Relaxed surfaces of LaBiOS2 (P21/m)

Miller indices refer to the conventional cell with roughly a = 4.0 Å, b = 4.0 Å, c = 14.0 Å, beta = 90.3°. A slab's termination, or an adsorbate's site, needn't be the most stable one. Unless it was free, the lattice is the bulk crystal's, which may come from another functional.

A (001) slab (2 Bi, 2 La, 2 O and 4 S atoms), relaxed in r2SCAN+rVV10:
10
Lattice="4.0316 0 0 0 4.0551 0 0 0 26.538" pbc="T T F"
S 3.024 2.859 7.881
Bi 1.008 1.126 8.143
S 1.008 1.013 10.614
La 3.024 3.038 12.02
O 3.024 1.012 13.267
O 1.008 3.043 13.271
La 1.008 1.017 14.518
S 3.024 3.042 15.924
Bi 3.024 2.929 18.396
S 1.008 1.196 18.657
